Relaxed surfaces of SiCoFe6 (R-3m)

Miller indices refer to the conventional cell with roughly a = 8.0 Å, c = 4.9 Å. A slab's termination, or an adsorbate's site, needn't be the most stable one. Unless it was free, the lattice is the bulk crystal's, which may come from another functional.

A (10-11) slab (3 Co, 18 Fe and 3 Si atoms, net moment 52.3 μB), relaxed in r2SCAN with the first 8 atoms held:
24
Lattice="4.9326 0 0 -1.6587 4.6454 0 0 0 24.1529" pbc="T T F"
Fe 0.829 1.177 11.075
Fe 3.296 1.177 11.075
Fe 0 3.499 11.075
Co 2.466 3.499 11.075
Fe 0.022 0.031 13.078
Fe 2.488 0.031 13.078
Fe -0.808 2.353 13.078
Si 1.659 2.353 13.078
Fe 2.422 3.437 7.034
Fe 3.327 1.126 7.102
Fe -0.058 3.512 7.102
Co 0.831 1.179 7.151
Fe 2.473 0 9.063
Fe -0.831 2.329 9.063
Fe 1.641 2.328 9.068
Si 3.273 4.644 9.083
Co 0.853 1.21 15.067
Fe 3.327 1.205 15.086
Fe 0.016 3.539 15.086
Fe 2.483 3.523 15.106
Fe 2.555 0.03 17.083
Si 0.096 0.136 17.082
Fe 1.632 2.316 17.058
Fe -0.831 2.417 17.083

A (11-20) slab (3 Co, 18 Fe and 3 Si atoms, net moment 52.2 μB), relaxed in r2SCAN with the first 8 atoms held:
24
Lattice="4.8891 0 0 1.6297 4.6556 0 0 0 24.2198" pbc="T T F"
Fe 1.63 1.164 11.102
Fe 4.074 1.164 11.102
Fe 2.445 3.492 11.102
Fe 4.889 3.492 11.102
Si 0 0 13.118
Co 2.445 0 13.118
Fe 0.815 2.328 13.118
Fe 3.259 2.328 13.118
Fe 4.07 1.128 7.027
Fe 2.448 3.528 7.027
Fe 1.644 1.204 7.141
Fe 4.875 3.451 7.141
Fe 0 0 9.074
Fe 2.445 0 9.084
Co 0.815 2.328 9.09
Si 3.259 2.328 9.062
Fe 1.642 1.167 15.137
Fe 4.083 1.152 15.133
Fe 2.435 3.504 15.133
Fe 4.877 3.489 15.137
Fe 0 0 17.109
Fe 2.445 0 17.149
Co 0.815 2.328 17.078
Si 3.259 2.328 17.14

A (21-31) slab (5 Co, 30 Fe and 5 Si atoms, net moment 88.6 μB), relaxed in r2SCAN with the first 16 atoms held:
40
Lattice="4.9326 0 0 0.0433 8.0105 0 0 0 24.5919" pbc="T T F"
Co 0.851 1.958 10.554
Fe 3.317 1.958 10.554
Fe 0.873 5.963 10.554
Fe 3.339 5.963 10.554
Si 0.043 3.952 11.715
Fe 2.51 3.952 11.715
Fe 0.065 7.957 11.715
Fe 2.531 7.957 11.715
Fe 1.68 1.94 12.877
Fe 4.147 1.94 12.877
Fe 1.702 5.946 12.877
Co 4.168 5.946 12.877
Fe 0.873 3.934 14.038
Fe 3.339 3.934 14.038
Fe 0.894 7.939 14.038
Si 3.361 7.939 14.038
Fe 1.041 3.947 7.105
Fe 0.91 7.994 7.073
Si 3.5 4.048 7.228
Fe 3.382 7.926 7.195
Fe 2.435 2.012 8.123
Fe 4.918 1.989 8.189
Fe 0.036 5.952 8.179
Co 2.468 5.956 8.227
Si 1.666 0 9.423
Fe 1.679 3.956 9.421
Fe 4.179 7.971 9.385
Fe 4.166 3.969 9.463
Fe 4.941 5.958 15.144
Fe 0.038 1.911 15.192
Co 2.503 1.933 15.197
Fe 2.494 5.925 15.224
Fe 4.251 3.92 16.412
Fe 1.737 7.937 16.403
Fe 4.211 7.925 16.439
Si 1.794 3.87 16.463
Co 0.754 5.875 17.282
Fe 0.705 1.893 17.49
Fe 3.169 1.943 17.454
Fe 3.208 5.922 17.496

A (13-41) slab (6 Co, 36 Fe and 6 Si atoms, net moment 107 μB), relaxed in r2SCAN with the first 16 atoms held:
48
Lattice="5.6832 0 0 2.7664 8.9678 0 0 0 24.0439" pbc="T T F"
Fe 2.785 4.46 10.671
Fe 5.627 4.46 10.671
Fe 4.168 8.944 10.671
Co 7.01 8.944 10.671
Fe 2.804 1.765 11.572
Si 5.646 1.765 11.572
Fe 4.187 6.249 11.572
Fe 7.029 6.249 11.572
Co 1.364 3.554 12.472
Fe 4.206 3.554 12.472
Fe 2.748 8.037 12.472
Fe 5.589 8.037 12.472
Fe 1.383 0.858 13.372
Fe 4.225 0.858 13.372
Si 2.766 5.342 13.372
Fe 5.608 5.342 13.372
Fe 4.278 1.654 7.129
Fe 2.797 6.157 7.127
Co 1.325 1.607 7.204
Fe 5.601 6.275 7.174
Si 2.809 3.556 7.936
Fe 5.608 3.575 7.938
Fe 4.15 8.12 7.883
Fe 7.059 8.08 7.878
Fe 7.048 5.373 8.84
Fe 2.837 0.874 8.892
Fe 5.648 0.886 8.926
Co 4.204 5.363 8.853
Fe 1.374 2.69 9.757
Fe 4.23 2.693 9.768
Fe 2.764 7.169 9.759
Si 5.616 7.183 9.754
Fe 2.78 2.632 14.291
Fe 5.638 2.64 14.267
Co 4.173 7.122 14.277
Fe 7.001 7.119 14.287
Si 5.537 8.92 15.122
Fe 4.17 4.461 15.176
Fe 7.05 4.463 15.211
Fe 8.426 8.919 15.15
Fe 1.343 1.691 16.15
Co 4.227 1.705 16.051
Fe 5.575 6.24 16.125
Fe 2.75 6.288 16.073
Si 5.562 3.482 16.795
Fe 2.805 3.55 16.894
Fe 6.993 8.184 16.899
Fe 4.127 8.133 16.958

A (12-32) slab (6 Co, 36 Fe and 6 Si atoms, net moment 107.4 μB), relaxed in r2SCAN with the first 16 atoms held:
48
Lattice="5.6832 0 0 -2.804 9.0037 0 0 0 24.0044" pbc="T T F"
Fe 0.056 4.478 10.657
Fe 2.898 4.478 10.657
Fe -1.346 8.98 10.657
Fe 1.496 8.98 10.657
Co 1.477 2.672 11.554
Fe 4.319 2.672 11.554
Fe 0.075 7.174 11.554
Si 2.917 7.174 11.554
Fe 0.056 0.867 12.451
Fe 2.898 0.867 12.451
Fe -1.346 5.369 12.451
Fe 1.496 5.369 12.451
Si 0.075 3.563 13.347
Fe 2.917 3.563 13.347
Fe -1.327 8.065 13.347
Co 1.515 8.065 13.347
Fe 0.012 2.733 7.113
Fe -1.42 7.313 7.098
Fe 1.504 7.375 7.126
Fe 2.896 2.599 7.192
Fe 1.393 0.832 7.9
Si 0.032 5.446 7.932
Fe 2.883 5.412 7.925
Co 4.341 0.878 7.981
Fe 1.447 3.588 8.806
Fe 4.309 3.586 8.838
Fe 0.056 8.095 8.876
Fe 2.907 8.067 8.908
Fe 0.045 1.778 9.761
Si 2.861 1.781 9.759
Co -1.355 6.261 9.753
Fe 1.484 6.27 9.752
Fe 1.5 1.768 14.268
Fe 4.327 1.768 14.269
Fe 0.095 6.279 14.27
Fe 2.934 6.276 14.253
Co -1.312 4.438 15.149
Fe -2.742 8.938 15.118
Si 0.146 8.928 15.085
Fe 1.503 4.432 15.164
Fe 0.071 2.599 16.049
Fe 2.943 2.635 16.106
Fe -1.292 7.222 16.144
Fe 1.534 7.172 16.144
Co 1.461 0.745 16.791
Si 2.988 5.346 16.753
Fe 4.396 0.686 16.915
Fe 0.097 5.292 16.873

A (32-51) slab (7 Co, 42 Fe and 7 Si atoms, net moment 123.9 μB), relaxed in r2SCAN with the first 20 atoms held:
56
Lattice="4.9326 0 0 -1.572 12.2207 0 0 0 24.7972" pbc="T T F"
Si 0.043 5.204 10.876
Fe 2.51 5.204 10.876
Fe -0.743 11.314 10.876
Fe 1.724 11.314 10.876
Fe 0.022 1.272 11.637
Fe 2.488 1.272 11.637
Co -0.764 7.382 11.637
Fe 1.702 7.382 11.637
Fe 1.68 3.45 12.399
Fe 4.147 3.45 12.399
Fe 0.894 9.56 12.399
Si 3.361 9.56 12.399
Fe 0.873 5.628 13.16
Fe 3.339 5.628 13.16
Fe 0.087 11.738 13.16
Co 2.553 11.738 13.16
Fe 0.851 1.696 13.921
Si 3.317 1.696 13.921
Fe 0.065 7.806 13.921
Fe 2.531 7.806 13.921
Fe 0.876 0.376 7.069
Fe 3.33 0.38 7.22
Fe 2.526 2.588 7.81
Fe 0.068 2.522 7.888
Fe -0.56 8.642 7.864
Si 1.894 8.784 7.97
Fe 4.118 4.784 8.535
Fe 3.358 10.822 8.548
Fe 1.66 4.751 8.643
Co 0.86 10.839 8.591
Fe 0.825 6.975 9.247
Fe 3.301 6.974 9.33
Si 1.673 0.845 9.377
Fe 4.143 0.814 9.361
Co 0.858 3.02 10.116
Fe 3.328 3.024 10.101
Fe 0.068 9.129 10.153
Fe 2.554 9.147 10.185
Fe 0.023 3.851 14.669
Co 2.489 3.884 14.677
Fe -0.766 9.971 14.683
Fe 1.711 9.996 14.687
Fe 0.866 12.177 15.44
Fe 3.317 12.182 15.384
Fe -0.671 6.036 15.487
Si 1.786 6.106 15.532
Co 0.883 8.271 16.138
Fe 1.673 2.145 16.247
Fe 3.365 8.224 16.2
Fe 4.151 2.144 16.281
Fe 0.695 4.322 16.903
Fe 3.156 4.342 16.877
Si 0.07 10.35 16.979
Fe 2.519 10.436 16.961
Co 0.67 0.262 17.509
Fe 3.118 0.351 17.672

A (24-61) slab (9 Co, 54 Fe and 9 Si atoms, net moment 159.3 μB), relaxed in r2SCAN with the first 28 atoms held:
72
Lattice="5.6832 0 0 -0.1128 12.6739 0 0 0 25.6073" pbc="T T F"
Fe 2.804 2.514 10.892
Si 5.646 2.514 10.892
Fe 2.748 8.851 10.892
Fe 5.589 8.851 10.892
Co 1.364 4.413 11.53
Fe 4.206 4.413 11.53
Fe 1.308 10.75 11.53
Fe 4.15 10.75 11.53
Si 2.766 6.311 12.167
Fe 5.608 6.311 12.167
Fe 2.71 12.648 12.167
Fe 5.552 12.648 12.167
Fe 1.383 1.873 12.804
Fe 4.225 1.873 12.804
Fe 1.327 8.21 12.804
Co 4.168 8.21 12.804
Fe 2.785 3.772 13.441
Fe 5.627 3.772 13.441
Fe 2.729 10.109 13.441
Si 5.57 10.109 13.441
Fe 1.346 5.67 14.078
Fe 4.187 5.67 14.078
Co 1.289 12.007 14.078
Fe 4.131 12.007 14.078
Si 2.804 1.232 14.715
Fe 5.646 1.232 14.715
Fe 2.748 7.569 14.715
Fe 5.589 7.569 14.715
Fe -0.085 10.017 7.156
Fe 2.725 10.137 7.2
Fe 1.277 12.009 7.709
Fe 4.177 11.98 7.672
Fe 1.397 5.561 7.784
Co 4.138 5.538 7.869
Si -0.065 7.555 8.315
Fe 2.733 7.571 8.316
Fe 2.839 1.205 8.362
Fe 5.643 1.256 8.382
Fe 1.405 3.18 8.896
Fe 4.202 3.218 8.898
Co 1.323 9.462 8.977
Fe 4.173 9.466 8.966
Fe -0.039 5.045 9.646
Si 2.74 11.384 9.627
Fe 5.563 11.384 9.616
Fe 2.771 5.058 9.673
Fe 1.401 0.618 10.233
Co 4.241 0.619 10.243
Fe 4.177 6.965 10.241
Fe 1.354 6.969 10.252
Fe 1.352 3.127 15.369
Co 4.211 3.129 15.359
Fe 1.291 9.47 15.355
Fe 4.162 9.462 15.359
Si 5.575 5.048 15.942
Fe 2.783 5.031 15.968
Fe 2.699 11.378 15.972
Fe 5.556 11.364 15.973
Fe 4.213 0.632 16.618
Co 1.358 6.906 16.617
Fe 1.396 0.637 16.657
Fe 4.126 6.889 16.71
Si 2.7 8.814 17.232
Fe 5.593 8.819 17.236
Fe 5.611 2.534 17.309
Fe 2.786 2.567 17.257
Fe 1.346 4.562 17.802
Co 4.1 10.71 17.802
Fe 4.17 4.52 17.873
Fe 1.342 10.742 17.912
Fe 2.848 0.005 18.44
Si 5.472 12.509 18.354

A (24-61) slab (9 Co, 54 Fe and 9 Si atoms, net moment 159.3 μB), relaxed in r2SCAN with the first 32 atoms held:
72
Lattice="5.6832 0 0 -0.1128 12.6739 0 0 0 24.9702" pbc="T T F"
Si 2.766 6.311 10.255
Fe 5.608 6.311 10.255
Fe 2.71 12.648 10.255
Fe 5.552 12.648 10.255
Fe 1.383 1.873 10.892
Fe 4.225 1.873 10.892
Fe 1.327 8.21 10.892
Co 4.168 8.21 10.892
Fe 2.785 3.772 11.53
Fe 5.627 3.772 11.53
Fe 2.729 10.109 11.53
Si 5.57 10.109 11.53
Fe 1.346 5.67 12.167
Fe 4.187 5.67 12.167
Co 1.289 12.007 12.167
Fe 4.131 12.007 12.167
Si 2.804 1.232 12.804
Fe 5.646 1.232 12.804
Fe 2.748 7.569 12.804
Fe 5.589 7.569 12.804
Fe 1.364 3.13 13.441
Co 4.206 3.13 13.441
Fe 1.308 9.467 13.441
Fe 4.15 9.467 13.441
Fe 2.766 5.029 14.078
Si 5.608 5.029 14.078
Fe 2.71 11.366 14.078
Fe 5.552 11.366 14.078
Fe 1.383 0.59 14.715
Fe 4.225 0.59 14.715
Co 1.327 6.927 14.715
Fe 4.168 6.927 14.715
Fe 1.398 3.012 7.085
Fe 4.215 2.969 7.167
Co 1.25 9.328 7.242
Fe 4.208 9.338 7.152
Fe -0.042 4.92 7.74
Fe 2.781 4.979 7.699
Si 2.757 11.333 7.72
Fe 5.529 11.358 7.73
Fe 1.448 0.626 8.249
Fe 4.204 6.94 8.247
Fe 1.331 6.977 8.235
Co 4.215 0.616 8.354
Si -0.006 2.476 9.034
Fe 2.78 2.503 8.996
Fe 2.766 8.826 9.006
Fe 5.576 8.834 9.039
Co 1.37 4.422 9.618
Fe 4.203 4.419 9.607
Fe 1.293 10.756 9.608
Fe 4.163 10.755 9.629
Fe 2.792 2.468 15.338
Fe 5.617 2.491 15.331
Si 2.716 8.815 15.341
Fe 5.573 8.821 15.348
Fe 1.34 4.393 15.961
Fe 4.196 4.397 16.004
Fe 1.284 10.723 15.993
Co 4.136 10.739 15.992
Fe 5.604 6.294 16.579
Si 5.528 12.608 16.625
Fe 2.733 6.246 16.687
Fe 2.694 12.612 16.65
Co 1.332 1.846 17.168
Fe 4.255 1.865 17.283
Fe 1.29 8.209 17.28
Fe 4.169 8.188 17.25
Si 2.708 3.64 17.726
Fe 5.647 3.819 17.798
Fe 2.732 10.056 17.76
Fe 5.543 10.152 17.807

A (10-10) slab (5 Co, 30 Fe and 5 Si atoms, net moment 88.5 μB), relaxed in r2SCAN with the first 16 atoms held:
40
Lattice="4.8891 0 0 0 8.0638 0 0 0 24.6152" pbc="T T F"
Fe 0 2.016 10.562
Fe 2.445 2.016 10.562
Fe 0 6.048 10.562
Fe 2.445 6.048 10.562
Co 0.815 0 11.726
Si 3.259 0 11.726
Fe 0.815 4.032 11.726
Fe 3.259 4.032 11.726
Fe 1.63 2.016 12.89
Fe 4.074 2.016 12.89
Fe 1.63 6.048 12.89
Fe 4.074 6.048 12.89
Fe 0 0 14.053
Fe 2.445 0 14.053
Si 0 4.032 14.053
Co 2.445 4.032 14.053
Fe 2.385 4.032 7.048
Co 2.283 0 7.227
Si 4.727 0 7.209
Fe 4.839 4.032 7.202
Fe 0.891 2.003 8.173
Fe 3.308 2.014 8.185
Fe 3.308 6.05 8.185
Fe 0.891 6.06 8.173
Fe 1.607 0 9.441
Si 1.627 4.032 9.41
Co 4.069 4.032 9.398
Fe 4.031 0 9.455
Fe 0.827 2.01 15.221
Fe 3.278 2.037 15.203
Fe 3.278 6.027 15.203
Fe 0.827 6.054 15.221
Si 1.599 0 16.446
Co 4.039 0 16.376
Fe 1.6 4.032 16.397
Fe 4.037 4.032 16.499
Fe 2.576 2.05 17.448
Fe 2.576 6.014 17.448
Fe 0.147 1.932 17.475
Fe 0.147 6.132 17.475

A (31-42) slab (7 Co, 42 Fe and 7 Si atoms, net moment 124 μB), relaxed in r2SCAN with the first 20 atoms held:
56
Lattice="4.9326 0 0 1.702 12.2557 0 0 0 24.7668" pbc="T T F"
Co 2.51 5.213 10.865
Fe 4.976 5.213 10.865
Si 3.361 11.34 10.865
Fe 5.827 11.34 10.865
Fe 1.68 3.017 11.624
Fe 4.147 3.017 11.624
Fe 2.531 9.145 11.624
Fe 4.998 9.145 11.624
Co 0.851 0.822 12.383
Fe 3.317 0.822 12.383
Si 1.702 6.95 12.383
Fe 4.168 6.95 12.383
Fe 0.873 4.755 13.142
Fe 3.339 4.755 13.142
Fe 1.724 10.883 13.142
Fe 4.19 10.883 13.142
Fe 2.51 2.56 13.902
Si 4.976 2.56 13.902
Fe 3.361 8.688 13.902
Co 5.827 8.688 13.902
Fe 6.022 10.039 7.126
Fe 3.552 9.997 7.159
Fe 1.795 1.728 7.85
Fe 2.543 7.851 7.844
Si 4.999 7.909 7.806
Co 4.246 1.73 8.088
Fe 2.527 11.816 8.519
Fe 5.002 11.791 8.548
Fe 1.711 5.646 8.611
Fe 4.179 5.714 8.551
Si 3.171 3.574 9.247
Fe 0.717 3.475 9.29
Fe 1.736 9.607 9.362
Co 4.203 9.602 9.371
Fe 2.531 1.295 10.08
Fe 3.355 7.41 10.108
Fe 5.822 7.4 10.094
Fe 5.017 1.234 10.157
Fe 2.51 6.496 14.59
Fe 4.996 6.503 14.636
Fe 1.661 0.377 14.657
Fe 4.138 0.366 14.668
Co 4.206 4.312 15.446
Fe 2.529 10.409 15.411
Si 4.996 10.372 15.379
Fe 1.722 4.307 15.475
Fe 3.359 2.125 16.135
Fe 1.755 8.188 16.207
Fe 0.894 2.098 16.257
Fe 4.236 8.154 16.282
Si 3.169 5.996 16.774
Co 4.181 12.164 16.817
Fe 5.629 6.062 16.916
Fe 6.596 12.109 16.911
Fe 3.353 10.082 17.569
Fe 5.808 9.915 17.687

A (01-12) slab (5 Co, 30 Fe and 5 Si atoms, net moment 88.4 μB), relaxed in r2SCAN with the first 16 atoms held:
40
Lattice="4.9326 0 0 0 8.0638 0 0 0 24.5228" pbc="T T F"
Fe 1.659 0 10.531
Co 4.125 0 10.531
Si 1.659 4.032 10.531
Fe 4.125 4.032 10.531
Fe 0.022 2.016 11.685
Fe 2.488 2.016 11.685
Fe 0.022 6.048 11.685
Fe 2.488 6.048 11.685
Fe 0.851 0 12.838
Si 3.317 0 12.838
Co 0.851 4.032 12.838
Fe 3.317 4.032 12.838
Fe 1.68 2.016 13.992
Fe 4.147 2.016 13.992
Fe 1.68 6.048 13.992
Fe 4.147 6.048 13.992
Fe 3.956 1.98 7.129
Fe 1.503 2.07 7.148
Fe 1.503 5.994 7.148
Fe 3.956 6.084 7.129
Fe 2.525 0 8.141
Si 0.059 0 8.234
Co 2.464 4.032 8.193
Fe 4.907 4.032 8.162
Fe 0.817 2.021 9.373
Fe 3.278 2.02 9.389
Fe 0.817 6.043 9.373
Fe 3.278 6.044 9.389
Si 0.184 4.032 15.004
Fe 0.024 0 15.131
Co 2.495 0 15.084
Fe 2.596 4.032 15.235
Fe 3.232 1.911 16.381
Fe 0.768 1.999 16.377
Fe 0.768 6.065 16.377
Fe 3.232 6.153 16.381
Co 4.225 4.032 17.042
Si 1.849 0 17.308
Fe 1.729 4.032 17.44
Fe 4.341 0 17.451

A (11-23) slab (7 Co, 42 Fe and 7 Si atoms, net moment 123.7 μB), relaxed in r2SCAN with the first 20 atoms held:
56
Lattice="4.9326 0 0 -1.6587 12.3138 0 0 0 24.7167" pbc="T T F"
Fe 0.829 1.764 10.847
Fe 3.296 1.764 10.847
Si 0 7.921 10.847
Fe 2.466 7.921 10.847
Fe 0.829 5.725 11.603
Fe 3.296 5.725 11.603
Fe 0 11.881 11.603
Co 2.466 11.881 11.603
Si 1.659 3.528 12.358
Fe 4.125 3.528 12.358
Fe 0.829 9.685 12.358
Fe 3.296 9.685 12.358
Fe 0.022 1.332 13.114
Fe 2.488 1.332 13.114
Co -0.808 7.489 13.114
Fe 1.659 7.489 13.114
Fe 0.022 5.292 13.869
Fe 2.488 5.292 13.869
Fe -0.808 11.449 13.869
Si 1.659 11.449 13.869
Fe 3.2 0.434 7.133
Co 0.75 0.419 7.275
Fe 2.4 10.544 7.806
Fe 0.566 4.402 7.854
Fe -0.073 10.575 7.862
Si 3.03 4.384 7.971
Fe 1.662 2.25 8.524
Fe 4.143 2.267 8.527
Fe 3.285 8.343 8.584
Co 0.811 8.384 8.656
Fe 2.444 0.02 9.323
Fe -0.773 6.132 9.268
Fe 1.675 6.179 9.261
Si 4.894 0.016 9.407
Fe 0.002 3.958 10.124
Fe -0.848 10.108 10.087
Fe 1.627 10.121 10.08
Co 2.449 3.959 10.155
Co 0.873 3.093 14.619
Fe 3.341 3.093 14.631
Fe 0.039 9.259 14.607
Fe 2.501 9.259 14.627
Fe 1.726 0.898 15.364
Fe 4.191 0.892 15.376
Si 3.225 7.051 15.37
Fe 0.756 7.047 15.467
Fe 1.658 4.826 16.117
Fe 4.125 4.863 16.162
Co 0.859 11.005 16.164
Fe 3.356 10.999 16.189
Fe -0.641 8.774 16.824
Fe 1.813 8.884 16.821
Fe 2.598 2.638 16.902
Si 0.136 2.706 16.865
Fe 3.517 0.409 17.553
Fe 1.062 0.513 17.582
